Relaxed point defects in Ag2SiMgTe4 (I-4)

Each is one defect in a periodic cell, named by the atoms that it adds and removes. Nearby atoms may have rearranged, and its site needn't be the most stable one. Unless it was free, the lattice is the bulk crystal's, which may come from another functional.

One Te vacancy (Ag12Mg6Si6Te23, charge +2), relaxed in r2SCAN:
47
Lattice="-9.5762 3.1921 -6.1391 -3.1921 9.5762 6.1391 3.1921 9.5762 -6.1391" pbc="T T T"
Ag -6.362 9.029 -8.866
Ag -6.871 16.256 -8.663
Mg -2.241 11.597 -8.072
Te -5.029 11.311 -7.806
Te -7.937 14.08 -7.558
Te -8.26 7.769 -7.318
Si -5.909 7.187 -6.93
Ag -3.219 9.661 -6.307
Si -6.349 12.706 -6.138
Si -6.4 19.216 -6.079
Te -4.854 7.944 -4.787
Te -1.386 11.284 -4.758
Te -4.775 14.15 -4.79
Te -7.81 17.626 -4.66
Te -7.872 11.362 -4.615
Te 1.529 7.524 -4.482
Ag -3.23 6.313 -3.165
Mg -6.165 15.904 -3.176
Mg -0.001 9.438 -3.133
Mg -6.447 9.553 -3.115
Ag -3.121 12.69 -3.105
Ag -9.653 12.871 -3.12
Te -1.898 8.118 -1.554
Te -8.122 14.637 -1.61
Te -4.724 11.074 -1.548
Te -1.707 14.481 -1.532
Te -4.557 17.482 -1.493
Te -1.671 1.72 -1.391
Te -4.613 4.613 -1.445
Te -8.107 8.136 -1.353
Te -11.023 11.15 -1.418
Ag -0.454 18.692 -0.21
Si -3.287 9.629 -0.054
Ag -6.415 12.744 -0.086
Ag 0.035 12.812 -0.075
Ag -6.28 6.399 0.032
Si -3.17 15.894 -0.018
Si -3.076 3.291 0.065
Ag -0.165 6.729 0.084
Te -1.734 11.078 1.34
Te -4.759 14.455 1.336
Te -8.288 11.324 1.435
Te -1.617 4.759 1.523
Te -4.739 8.224 1.485
Mg -3.264 12.723 2.92
Ag -6.495 9.866 2.967
Mg -3.195 6.507 3.067

One Te vacancy (Ag12Mg6Si6Te23, charge -2), loosely relaxed in r2SCAN:
47
Lattice="-9.5762 3.1921 -6.1391 -3.1921 9.5762 6.1391 3.1921 9.5762 -6.1391" pbc="T T T"
Ag -6.183 9.423 -8.817
Ag -6.83 16.272 -8.756
Te -4.833 11.636 -7.926
Te -7.944 14.136 -7.607
Te -7.76 7.619 -7.431
Ag -3.245 9.81 -6.4
Si -6.314 12.765 -6.221
Ag -9.524 16.001 -6.156
Ag -3.211 16.007 -6.073
Ag -9.435 9.453 -6.041
Si -6.362 6.019 -5.874
Te -4.786 7.892 -4.937
Te -1.478 11.266 -4.766
Te -7.706 11.232 -4.733
Te -4.889 14.222 -4.683
Te -7.836 17.707 -4.672
Te 1.397 7.534 -4.406
Mg -6.637 3.996 -3.817
Mg -6.233 9.415 -3.156
Ag -3.236 6.45 -3.142
Mg -0.141 9.512 -3.131
Ag -9.444 12.749 -3.148
Ag -3.157 12.69 -3.082
Mg -6.346 15.964 -3.058
Te -5.108 4.941 -1.804
Te -8 14.418 -1.47
Te -1.715 14.478 -1.47
Te -1.699 7.986 -1.38
Te -8.028 8.122 -1.424
Te -4.651 10.983 -1.446
Te -11.001 11.198 -1.375
Te -4.582 17.425 -1.437
Te -1.434 1.581 -1.259
Si -3.254 3.302 -0.235
Ag -0.408 18.571 -0.078
Si -3.173 9.514 0.003
Si -9.534 9.65 0.023
Ag -6.42 12.63 0.043
Si -3.243 15.839 0.055
Te -1.651 11 1.413
Te -1.722 4.746 1.513
Te -4.715 8.167 1.509
Te -4.699 14.348 1.516
Te -8.275 11.208 1.616
Mg -3.146 6.48 3.106
Mg -3.098 12.649 3.14
Ag -6.336 9.809 3.158

One Te vacancy (Ag12Mg6Si6Te23, charge +1, atomic moments summing to 0.6 μB), relaxed in r2SCAN:
47
Lattice="-9.5762 3.1921 -6.1391 -3.1921 9.5762 6.1391 3.1921 9.5762 -6.1391" pbc="T T T"
Ag -6.403 9.126 -8.942
Ag -6.878 16.268 -8.666
Mg -2.237 11.545 -8.041
Te -5.027 11.323 -7.794
Te -7.937 14.077 -7.576
Te -8.173 7.693 -7.272
Si -5.671 7.357 -7.082
Ag -3.286 9.611 -6.257
Si -6.35 12.715 -6.136
Si -6.393 19.193 -6.092
Te -1.418 11.28 -4.764
Te -4.797 14.19 -4.795
Te -4.889 7.905 -4.705
Te -7.831 17.633 -4.705
Te -7.865 11.369 -4.619
Te 1.479 7.587 -4.537
Mg -6.286 15.852 -3.157
Ag -3.226 6.323 -3.147
Mg -0.05 9.44 -3.121
Mg -6.404 9.581 -3.122
Ag -3.151 12.712 -3.115
Ag -9.626 12.889 -3.109
Te -4.616 4.587 -1.458
Te -1.87 8.09 -1.491
Te -4.707 11.087 -1.508
Te -1.735 14.495 -1.523
Te -8.111 14.57 -1.528
Te -4.63 17.458 -1.51
Te -1.689 1.738 -1.425
Te -8.085 8.146 -1.39
Te -11.012 11.134 -1.436
Ag -0.469 18.694 -0.289
Ag -6.417 12.767 -0.063
Ag 0.015 12.798 -0.087
Ag -6.273 6.4 0.002
Ag -0.049 6.639 0.024
Si -3.266 9.627 -0.031
Si -3.218 15.913 -0.023
Si -3.086 3.28 0.069
Te -1.734 11.083 1.375
Te -8.293 11.297 1.447
Te -4.738 14.451 1.376
Te -1.635 4.76 1.515
Te -4.741 8.216 1.49
Ag -6.516 9.825 2.99
Mg -3.188 12.791 2.979
Mg -3.204 6.493 3.075

One Te vacancy (Ag12Mg6Si6Te23, charge -1, atomic moments summing to 0.5 μB), relaxed in r2SCAN:
47
Lattice="-9.5762 3.1921 -6.1391 -3.1921 9.5762 6.1391 3.1921 9.5762 -6.1391" pbc="T T T"
Ag -6.224 9.46 -8.865
Ag -6.909 16.313 -8.777
Te -4.809 11.627 -7.9
Te -7.961 14.154 -7.583
Te -7.715 7.621 -7.392
Ag -3.285 9.743 -6.39
Si -6.314 12.78 -6.214
Ag -9.419 9.484 -6.125
Ag -9.565 15.983 -6.128
Si -6.305 6.022 -5.809
Te -4.772 7.882 -4.832
Te -7.724 11.256 -4.728
Te -1.521 11.259 -4.748
Te -4.876 14.259 -4.715
Te -7.865 17.699 -4.661
Te 1.422 7.589 -4.473
Mg -6.466 3.917 -3.703
Ag -3.182 6.443 -3.1
Mg -6.263 9.472 -3.133
Mg -0.097 9.512 -3.127
Ag -3.192 12.743 -3.086
Ag -9.438 12.756 -3.11
Mg -6.357 15.957 -3.064
Te -4.788 4.735 -1.625
Te -8.084 8.125 -1.458
Te -1.726 14.47 -1.462
Te -1.606 1.689 -1.383
Te -1.684 8.031 -1.382
Te -4.636 11.005 -1.448
Te -11.035 11.163 -1.418
Te -7.988 14.424 -1.436
Te -4.609 17.424 -1.438
Ag -0.487 18.642 -0.234
Si -3.25 3.216 -0.078
Ag -6.368 6.388 -0.057
Si -3.165 9.544 0.014
Si -9.58 9.626 0.026
Ag -6.392 12.642 0.04
Si -3.242 15.859 0.044
Te -1.761 4.753 1.434
Te -4.724 8.138 1.452
Te -1.669 11.008 1.473
Te -4.691 14.377 1.507
Te -8.243 11.152 1.58
Mg -3.207 6.465 3.095
Ag -6.369 9.686 3.109
Mg -3.078 12.746 3.137

One Ag vacancy (Ag11Mg6Si6Te24, charge -1), relaxed in r2SCAN:
47
Lattice="-9.5762 3.1921 -6.1391 -3.1921 9.5762 6.1391 3.1921 9.5762 -6.1391" pbc="T T T"
Ag -6.442 9.638 -9.286
Te -7.821 7.882 -7.624
Te -4.92 11.304 -7.636
Te -7.852 14.245 -7.625
Ag -3.156 9.603 -6.174
Si -6.393 12.763 -6.168
Si -6.382 6.393 -6.133
Ag -9.574 9.548 -6.126
Ag -9.579 15.954 -6.131
Te -7.9 4.862 -4.859
Te 1.51 7.905 -4.832
Te -4.873 7.885 -4.716
Te -7.867 11.306 -4.682
Te -1.481 11.317 -4.687
Te -4.916 14.223 -4.693
Te -7.849 17.677 -4.685
Mg -6.421 3.249 -3.151
Ag -9.514 6.327 -3.155
Ag -3.189 6.392 -3.077
Mg 0.034 9.532 -3.139
Mg -6.378 9.567 -3.08
Ag -3.206 12.76 -3.067
Mg -6.387 15.951 -3.074
Ag -9.632 12.702 -3.013
Te -4.694 4.69 -1.466
Te -8.092 8.056 -1.478
Te -1.711 8.107 -1.46
Te -8.117 14.488 -1.471
Te -1.742 14.47 -1.457
Te -4.642 17.404 -1.468
Te -4.665 11.04 -1.434
Te -1.67 1.689 -1.295
Te -11.079 11.086 -1.303
Si -3.202 3.208 -0.03
Ag -6.372 6.399 0.021
Si -9.564 9.555 -0.032
Si -3.184 9.568 0.016
Ag -6.437 12.745 0.02
Si -3.196 15.939 0.035
Te -1.746 4.672 1.48
Te -4.654 8.113 1.493
Te -8.095 10.995 1.491
Te -1.718 11.042 1.486
Te -4.692 14.447 1.46
Mg -3.144 6.421 3.149
Mg -3.239 12.735 3.139
Ag -6.32 9.641 3.152

One Mg vacancy (Ag12Mg5Si6Te24, charge -2), relaxed in r2SCAN:
47
Lattice="-9.5762 3.1921 -6.1391 -3.1921 9.5762 6.1391 3.1921 9.5762 -6.1391" pbc="T T T"
Ag -6.305 9.449 -9.332
Mg -3.204 12.722 -9.21
Ag -6.389 15.959 -9.178
Te -7.863 7.855 -7.595
Te -4.924 11.229 -7.604
Te -7.838 14.224 -7.552
Ag -3.076 9.434 -6.267
Si -6.362 6.325 -6.192
Ag -9.565 9.578 -6.133
Si -6.302 12.771 -6.098
Si -0.021 12.756 -6.148
Si -6.435 19.141 -6.11
Ag -3.326 15.858 -6.01
Ag -9.446 16.098 -6.005
Te -7.868 4.905 -4.679
Te -4.931 7.85 -4.701
Te 1.489 7.828 -4.665
Te -7.863 11.306 -4.683
Te -1.502 11.27 -4.712
Te -5.132 14.323 -4.524
Te -7.588 17.592 -4.54
Ag -3.229 12.869 -3.184
Ag -3.211 6.367 -3.096
Mg -6.384 9.585 -3.071
Mg 0.027 9.585 -3.065
Mg -0.038 15.98 -3.064
Ag -9.463 12.869 -2.969
Ag -3.332 19.093 -2.984
Te -7.999 14.742 -1.612
Te -4.752 17.177 -1.62
Te -1.757 1.707 -1.483
Te -1.741 8.101 -1.468
Te -11.026 11.074 -1.493
Te -4.642 11.093 -1.471
Te -4.701 4.676 -1.426
Te -8.107 8.124 -1.448
Te -1.689 14.452 -1.422
Ag -6.508 12.9 -0.12
Si -3.208 16.002 -0.058
Si -3.208 9.593 -0.003
Ag -0.006 19.134 0.003
Te -8.074 11.082 1.401
Te -4.659 14.486 1.422
Te -1.738 4.655 1.46
Te -4.712 8.131 1.452
Te -1.681 11.033 1.453
Mg -3.184 12.768 3.046

One Mg vacancy (Ag12Mg5Si6Te24, charge -1, atomic moments summing to 0.7 μB), relaxed in r2SCAN:
47
Lattice="-9.5762 3.1921 -6.1391 -3.1921 9.5762 6.1391 3.1921 9.5762 -6.1391" pbc="T T T"
Ag -6.305 9.466 -9.287
Mg -3.209 12.733 -9.207
Ag -6.387 15.965 -9.188
Te -7.848 7.853 -7.589
Te -4.903 11.236 -7.574
Te -7.836 14.231 -7.569
Ag -3.053 9.411 -6.265
Si -6.356 6.332 -6.168
Ag -9.558 9.585 -6.134
Ag 3.18 9.573 -6.139
Si -6.321 12.778 -6.106
Si -0.021 12.761 -6.146
Ag -9.511 16.037 -6.063
Si -6.401 19.146 -6.129
Ag -3.296 15.87 -6.038
Te -7.869 4.908 -4.679
Te 1.507 7.829 -4.666
Te -4.919 7.86 -4.7
Te -7.866 11.326 -4.68
Te -1.508 11.267 -4.716
Te -7.672 17.58 -4.62
Te -5.101 14.346 -4.547
Ag -3.211 12.859 -3.166
Ag -3.217 6.364 -3.099
Mg -6.375 9.599 -3.073
Mg 0.014 9.574 -3.057
Ag -9.477 12.883 -2.963
Ag -3.349 19.093 -2.982
Te -8.001 14.734 -1.595
Te -4.738 17.153 -1.617
Te -1.771 1.698 -1.478
Te -8.096 8.115 -1.457
Te -1.746 8.09 -1.464
Te -11.021 11.086 -1.475
Te -4.641 11.1 -1.463
Te -4.696 4.677 -1.431
Te -1.697 14.466 -1.436
Ag -6.492 12.893 -0.112
Si -3.214 9.58 -0.003
Si -3.207 15.992 -0.029
Te -8.077 11.081 1.409
Te -4.66 14.479 1.435
Te -1.73 4.656 1.455
Te -4.719 8.135 1.46
Te -1.694 11.022 1.458
Mg -3.208 6.415 3.067
Mg -3.193 12.758 3.066

One Si vacancy (Ag12Mg6Si5Te24, charge -4), relaxed in r2SCAN:
47
Lattice="-9.5762 3.1921 -6.1391 -3.1921 9.5762 6.1391 3.1921 9.5762 -6.1391" pbc="T T T"
Ag -6.424 12.776 -12.086
Ag -6.166 9.584 -9.182
Mg -3.239 12.552 -9.188
Ag -6.605 15.941 -9.19
Te -7.817 7.856 -7.606
Te -4.962 11.373 -7.579
Te -7.805 14.16 -7.568
Ag -3.328 9.623 -6.339
Si -0.056 12.785 -6.159
Si -6.371 6.351 -6.145
Si -6.373 19.084 -6.148
Ag -9.479 9.666 -5.981
Ag -3.248 15.878 -5.897
Te -1.565 11.338 -4.754
Te -4.942 7.868 -4.679
Te -7.785 11.357 -4.742
Te -4.984 14.157 -4.738
Te -7.81 17.6 -4.708
Te -7.831 4.943 -4.597
Te 1.437 7.843 -4.501
Ag -3.217 6.423 -3.051
Mg -6.599 9.616 -3.144
Ag -9.538 12.568 -3.094
Ag -3.212 12.977 -3.093
Mg -6.173 15.895 -3.141
Mg -0.001 9.838 -3.021
Mg 0.018 15.946 -3.048
Te -4.628 11.024 -1.564
Te -8.123 14.501 -1.552
Te -4.696 4.646 -1.509
Te -1.702 8.144 -1.48
Te -1.708 1.712 -1.429
Te -8.125 8.022 -1.449
Te -11.097 11.049 -1.351
Te -1.682 14.511 -1.356
Te -4.65 17.467 -1.383
Ag 0.075 12.649 -0.182
Ag -6.333 12.805 -0.157
Si -3.193 9.593 -0.032
Si -3.156 16.016 0.055
Te -1.735 4.724 1.358
Te -4.652 8.093 1.446
Te -8.031 11.042 1.351
Te -1.712 11.021 1.474
Te -4.673 14.496 1.455
Ag -6.387 9.575 3.066
Mg -3.164 12.767 3.073

One Si vacancy (Ag12Mg6Si5Te24, charge -3, atomic moments summing to 0.6 μB), relaxed in r2SCAN:
47
Lattice="-9.5762 3.1921 -6.1391 -3.1921 9.5762 6.1391 3.1921 9.5762 -6.1391" pbc="T T T"
Ag -6.419 12.781 -12.108
Ag -6.202 9.549 -9.193
Mg -3.231 12.622 -9.199
Ag -6.532 15.969 -9.204
Te -7.832 7.86 -7.594
Te -4.983 11.37 -7.622
Te -7.786 14.185 -7.607
Ag -3.324 9.656 -6.254
Si -6.359 6.362 -6.161
Si -0.048 12.775 -6.154
Ag -9.494 15.85 -6.225
Si -6.372 19.099 -6.136
Ag -9.495 9.644 -5.966
Ag -3.245 15.9 -5.916
Te -7.786 11.377 -4.797
Te -4.999 14.18 -4.784
Te -4.95 7.889 -4.677
Te -1.551 11.339 -4.709
Te -7.794 17.592 -4.683
Te -7.827 4.954 -4.626
Te 1.458 7.815 -4.544
Mg -6.611 9.652 -3.154
Ag -3.224 6.427 -3.068
Ag -9.536 12.538 -3.111
Ag -3.243 12.981 -3.123
Mg -6.166 15.871 -3.106
Mg 0.009 9.726 -3.026
Mg 0.011 15.96 -3.043
Te -4.627 11.03 -1.574
Te -8.132 14.482 -1.554
Te -4.685 4.66 -1.488
Te -1.709 8.114 -1.461
Te -1.711 1.708 -1.427
Te -8.108 8.048 -1.438
Te -1.693 14.484 -1.378
Te -4.656 17.481 -1.375
Te -11.093 11.049 -1.349
Ag -6.341 12.784 -0.149
Si -3.194 9.597 -0.034
Si -3.17 15.992 0.045
Te -1.742 4.705 1.392
Te -4.651 8.103 1.445
Te -8.042 11.047 1.381
Te -1.703 11.011 1.479
Te -4.685 14.488 1.451
Ag -6.383 9.573 3.066
Mg -3.167 12.766 3.074

One interstitial Te atom (Ag12Mg6Si6Te25, charge -2), loosely relaxed in r2SCAN:
49
Lattice="-9.5762 3.1921 -6.1391 -3.1921 9.5762 6.1391 3.1921 9.5762 -6.1391" pbc="T T T"
Ag -6.513 9.667 -9.271
Te -7.648 14.157 -7.771
Te -7.934 7.859 -7.713
Te -4.872 11.23 -7.633
Ag -3.335 15.722 -6.275
Si -6.432 6.464 -6.208
Si -6.338 12.711 -6.204
Ag -3.248 9.658 -6.004
Si -6.232 18.991 -6.009
Ag -8.86 15.521 -5.704
Te -7.985 11.305 -4.858
Te -7.933 4.96 -4.823
Te 1.478 8.032 -4.775
Te -5.041 7.924 -4.661
Te -4.918 14.14 -4.667
Te -1.513 11.398 -4.622
Te -7.772 17.671 -4.476
Ag -9.682 6.526 -3.324
Mg -6.469 3.2 -3.197
Ag -3.243 6.485 -3.086
Mg -6.651 9.59 -3.094
Ag -9.309 12.894 -3.072
Mg -0.073 9.596 -3.038
Mg -6.248 15.933 -2.979
Ag -3.25 12.717 -2.889
Te -1.826 14.97 -1.739
Te -4.737 4.661 -1.592
Te -1.742 1.991 -1.514
Te -8.165 7.924 -1.483
Te -4.953 11.013 -1.516
Te -1.822 8.181 -1.425
Te -8.02 14.549 -1.353
Te -4.751 17.657 -1.399
Te -10.768 10.923 -1.294
Ag -0.174 6.296 -0.096
Si -3.238 16.144 -0.068
Si -3.285 3.294 -0.016
Te -1.896 12.043 -0.049
Si -3.202 9.77 0.135
Ag -6.337 12.79 0.116
Te -4.985 8.037 1.119
Te -1.964 4.859 1.525
Te -4.63 14.639 1.476
Te -8.037 11.009 1.556
Mg -2.898 12.695 2.585
Te -2.441 9.935 2.737
Mg -3.243 7.043 3.027
Ag -6.215 9.557 3.111
Ag -3.183 9.616 5.797

One interstitial Te atom (Ag12Mg6Si6Te25, charge -1, atomic moments summing to 0.6 μB), loosely relaxed in r2SCAN:
49
Lattice="-9.5762 3.1921 -6.1391 -3.1921 9.5762 6.1391 3.1921 9.5762 -6.1391" pbc="T T T"
Ag -6.521 9.686 -9.256
Te -7.622 14.111 -7.805
Te -7.922 7.9 -7.672
Te -4.84 11.208 -7.638
Si -6.43 6.464 -6.201
Si -6.32 12.672 -6.215
Ag -3.337 15.737 -6.236
Si -0.102 12.819 -6.149
Si -6.29 19.059 -6.059
Ag -3.214 9.604 -6.029
Ag -8.763 15.611 -5.859
Te -7.916 4.94 -4.827
Te 1.465 8.001 -4.785
Te -7.954 11.289 -4.842
Te -5.032 7.926 -4.664
Te -4.942 14.134 -4.674
Te -1.531 11.368 -4.616
Te -7.794 17.733 -4.515
Ag -9.603 6.499 -3.279
Mg -6.449 3.21 -3.18
Ag -9.279 12.976 -3.179
Mg -6.605 9.592 -3.077
Mg -0.067 9.579 -3.055
Ag -3.277 6.539 -3.025
Mg -6.286 15.959 -3.043
Ag -3.261 12.744 -2.926
Te -4.722 4.66 -1.558
Te -1.837 14.797 -1.628
Te -1.756 1.917 -1.506
Te -8.156 7.975 -1.462
Te -4.892 11.038 -1.485
Te -1.821 8.221 -1.389
Te -10.816 10.973 -1.422
Te -8.033 14.578 -1.396
Te -4.726 17.6 -1.439
Ag -0.174 6.333 -0.072
Si -3.272 16.104 -0.033
Si -3.264 9.741 0.137
Ag -6.363 12.822 0.078
Te -1.849 12.138 0.161
Te -4.969 7.993 1.209
Te -1.899 4.767 1.495
Te -8.057 11.042 1.498
Te -4.723 14.667 1.495
Te -2.4 10.059 2.619
Mg -3.056 12.795 2.763
Mg -3.224 6.78 2.987
Ag -6.276 9.581 3.079
Ag -3.161 9.589 5.82

One interstitial Te atom (Ag12Mg6Si6Te25, charge -3, atomic moments summing to 0.6 μB), loosely relaxed in r2SCAN:
49
Lattice="-9.5762 3.1921 -6.1391 -3.1921 9.5762 6.1391 3.1921 9.5762 -6.1391" pbc="T T T"
Ag -6.517 9.65 -9.283
Te -7.65 14.149 -7.791
Te -7.957 7.861 -7.722
Te -4.884 11.221 -7.638
Si -6.442 6.459 -6.226
Si -6.368 12.691 -6.209
Ag -3.352 15.677 -6.244
Ag -3.263 9.67 -5.974
Si -6.196 18.976 -6.009
Ag -8.784 15.493 -5.665
Te -8.035 11.29 -4.879
Te -7.949 4.958 -4.824
Te 1.515 8.028 -4.816
Te -5.075 7.931 -4.662
Te -4.926 14.081 -4.665
Te -1.51 11.408 -4.618
Te -7.724 17.665 -4.45
Ag -9.683 6.55 -3.327
Mg -6.482 3.198 -3.203
Ag -3.253 6.486 -3.13
Mg -6.658 9.631 -3.091
Mg -0.056 9.564 -3.079
Ag -9.331 12.924 -3.093
Mg -6.216 15.897 -2.978
Ag -3.153 12.765 -2.818
Te -1.818 15.021 -1.764
Te -4.757 4.678 -1.605
Te -4.938 11.065 -1.564
Te -1.764 2.006 -1.482
Te -8.129 7.908 -1.485
Te -1.802 8.168 -1.494
Te -8.008 14.535 -1.357
Te -4.784 17.646 -1.365
Te -10.738 10.898 -1.272
Ag -0.211 6.289 -0.155
Si -3.232 16.135 -0.078
Si -3.302 3.323 -0.017
Te -1.824 12.069 0.049
Si -3.213 9.779 0.13
Ag -6.32 12.787 0.091
Te -5.073 8.008 1.151
Te -1.976 4.889 1.528
Te -4.623 14.628 1.464
Te -8.024 11.024 1.557
Mg -2.914 12.672 2.6
Te -2.473 9.918 2.82
Mg -3.254 7.106 3.003
Ag -6.247 9.559 3.155
Ag -3.159 9.618 5.773

One interstitial Mg atom (Ag12Mg7Si6Te24, charge +1, atomic moments summing to 0.6 μB), relaxed in r2SCAN:
49
Lattice="-9.5762 3.1921 -6.1391 -3.1921 9.5762 6.1391 3.1921 9.5762 -6.1391" pbc="T T T"
Ag -6.395 9.67 -9.09
Te -7.905 7.814 -7.626
Te -7.802 14.235 -7.627
Te -4.889 11.333 -7.539
Si -6.344 6.377 -6.139
Si -0.064 12.748 -6.087
Si -6.381 12.79 -6.11
Ag -9.455 15.827 -6.111
Ag -3.174 15.972 -6.092
Ag -3.26 9.657 -6.007
Te -7.874 4.968 -4.691
Te 1.479 7.877 -4.708
Te -7.877 11.311 -4.686
Te -7.93 17.742 -4.696
Te -4.911 7.839 -4.633
Te -1.511 11.322 -4.583
Te -4.919 14.273 -4.648
Mg -6.406 3.236 -3.074
Ag -3.17 6.326 -3.063
Ag -9.584 6.445 -3.082
Mg -6.428 9.569 -3.058
Ag -9.527 12.862 -3.079
Mg -6.453 15.98 -3.088
Mg 0.001 9.57 -3.042
Ag -3.239 12.803 -3.008
Te -4.904 17.665 -1.564
Te -1.762 8.125 -1.459
Te -11.047 11.091 -1.542
Te -4.672 4.665 -1.426
Te -8.132 8.094 -1.415
Te -4.69 11.057 -1.447
Te -8.052 14.468 -1.4
Te -1.67 14.47 -1.448
Te -1.878 1.531 -1.296
Si -3.347 16.126 -0.189
Si -9.609 9.638 -0.067
Ag -0.03 6.449 -0.007
Si -3.218 9.601 -0.009
Ag -12.662 12.73 0.044
Ag -6.266 12.79 0.082
Te -1.704 4.661 1.407
Te -8.167 11.123 1.383
Te -4.668 8.151 1.488
Te -1.754 11.122 1.517
Mg -1.498 14.389 1.489
Te -4.539 14.459 1.547
Mg -3.171 6.36 3.028
Ag -6.485 9.634 2.958
Mg -3.412 12.565 3.297

One interstitial Si atom (Ag12Mg6Si7Te24, charge +4), relaxed in r2SCAN:
49
Lattice="-9.5762 3.1921 -6.1391 -3.1921 9.5762 6.1391 3.1921 9.5762 -6.1391" pbc="T T T"
Ag -6.401 12.844 -12.197
Ag -6.363 9.645 -9.188
Mg -3.256 12.758 -9.18
Te -7.646 14.257 -7.699
Te -7.813 7.901 -7.64
Te -4.906 11.256 -7.534
Si -6.381 6.392 -6.196
Ag -3.121 9.696 -6.083
Si -0.002 12.741 -6.075
Si -6.351 12.757 -6.132
Ag -3.15 15.785 -6.111
Ag -9.105 15.932 -6.147
Te -4.857 7.87 -4.793
Te -8.052 11.401 -4.811
Te -7.801 4.925 -4.725
Te 1.487 7.91 -4.597
Te -1.503 11.352 -4.552
Te -4.869 14.176 -4.604
Te -7.82 17.797 -4.643
Mg -6.744 9.404 -3.493
Mg -6.275 16.059 -3.155
Ag -9.256 6.473 -2.986
Mg 0.025 9.651 -3.002
Ag -3.484 6.494 -2.923
Ag -3.218 12.758 -2.856
Ag -9.489 12.616 -2.847
Te -8.156 14.64 -1.672
Te -1.682 8.001 -1.517
Te -1.798 1.63 -1.39
Te -4.646 4.576 -1.441
Te -11.163 11.048 -1.395
Te -4.817 10.95 -1.356
Te -4.66 17.55 -1.441
Te -7.934 8.183 -1.332
Te -1.649 14.542 -1.283
Si -3.272 12.743 -0.255
Si -3.226 9.333 -0.065
Ag -0.025 6.253 -0.012
Si -9.559 9.621 -0.016
Ag -6.946 12.855 -0.042
Si -3.191 16.186 0.022
Te -1.823 11.178 1.197
Te -4.662 14.331 1.227
Te -1.585 4.505 1.486
Te -4.698 8.015 1.469
Te -8.135 11.021 1.538
Mg -2.949 6.393 2.839
Ag -6.345 9.568 3.027
Mg -3.259 12.75 3.311

One interstitial Si atom (Ag12Mg6Si7Te24, charge +3, atomic moments summing to 0.6 μB), relaxed in r2SCAN:
49
Lattice="-9.5762 3.1921 -6.1391 -3.1921 9.5762 6.1391 3.1921 9.5762 -6.1391" pbc="T T T"
Ag -6.382 12.821 -12.216
Ag -6.353 9.609 -9.205
Mg -3.222 12.771 -9.191
Te -7.807 7.891 -7.621
Te -4.917 11.284 -7.572
Te -7.738 14.271 -7.629
Si -6.377 6.385 -6.171
Ag -3.161 9.674 -6.116
Si -6.364 12.762 -6.135
Si -0.011 12.755 -6.093
Ag -3.183 15.832 -6.095
Ag -9.336 15.929 -6.116
Te -4.862 7.864 -4.758
Te -7.988 11.356 -4.774
Te -7.819 4.927 -4.705
Te -7.83 17.762 -4.682
Te 1.501 7.894 -4.626
Te -1.499 11.332 -4.599
Te -4.89 14.185 -4.61
Mg -6.616 9.462 -3.343
Mg -6.328 16.034 -3.13
Ag -9.397 6.429 -3.022
Ag -3.352 6.401 -3.029
Mg 0.037 9.637 -3.034
Ag -9.536 12.703 -2.972
Ag -3.205 12.747 -2.912
Te -8.129 14.574 -1.586
Te -1.681 8.01 -1.53
Te -4.669 17.533 -1.459
Te -1.788 1.648 -1.395
Te -4.652 4.623 -1.438
Te -8.015 8.124 -1.377
Te -4.779 10.914 -1.409
Te -11.107 11.073 -1.428
Te -1.657 14.571 -1.368
Si -3.256 12.746 -0.176
Si -3.208 9.352 -0.057
Ag -0.023 6.292 -0.025
Si -9.556 9.614 -0.029
Ag -6.675 12.855 -0.003
Si -3.192 16.157 0.003
Te -1.793 11.076 1.342
Te -4.66 14.442 1.375
Te -1.628 4.562 1.468
Te -4.7 8.035 1.47
Te -8.119 11.051 1.49
Mg -3.008 6.404 2.908
Ag -6.366 9.597 3.021
Mg -3.239 12.75 3.292

Te in place of one Ag atom (Ag11Mg6Si6Te25, charge +3), loosely relaxed in r2SCAN:
48
Lattice="-9.5762 3.1921 -6.1391 -3.1921 9.5762 6.1391 3.1921 9.5762 -6.1391" pbc="T T T"
Ag -6.403 9.588 -9.197
Te -6.417 15.947 -9.202
Mg -3.115 12.702 -9.112
Te -7.869 7.872 -7.609
Te -4.909 11.259 -7.586
Te -7.988 14.153 -7.443
Si -6.344 6.463 -6.2
Ag -9.497 9.676 -6.221
Si -0.025 12.686 -6.214
Ag -3.16 9.552 -6.129
Si -6.281 12.734 -6.083
Ag -3.097 15.885 -6.055
Si -6.481 19.185 -6.052
Te -7.779 4.764 -4.827
Te 1.491 7.82 -4.701
Te -4.903 7.852 -4.674
Te -1.495 11.333 -4.688
Te -7.881 11.362 -4.682
Te -4.883 14.259 -4.657
Te -7.899 17.666 -4.644
Mg -0.061 9.511 -3.19
Ag -3.168 6.401 -3.105
Mg -6.344 9.633 -3.148
Ag -3.228 12.744 -3.051
Ag -9.58 12.818 -3.059
Ag -3.215 19.133 -3.066
Mg -6.389 15.956 -3.031
Mg -0.074 16.01 -2.986
Te -1.709 1.689 -1.495
Te -4.607 4.7 -1.461
Te -1.732 8.103 -1.469
Te -11.015 11.059 -1.476
Te -1.761 14.459 -1.472
Te -4.66 17.436 -1.451
Te -4.68 11.043 -1.438
Te -8.122 14.467 -1.422
Te -8.006 8.152 -1.305
Ag -0.066 19.076 -0.061
Si -3.193 9.578 -0.006
Ag -6.349 12.79 0.013
Si -3.206 15.949 -0.014
Ag -0.101 12.852 0.079
Te -1.763 4.813 1.297
Te -8.077 11.038 1.429
Te -4.675 14.501 1.448
Te -4.676 8.112 1.454
Te -1.716 11.032 1.459
Mg -3.197 12.779 3.026
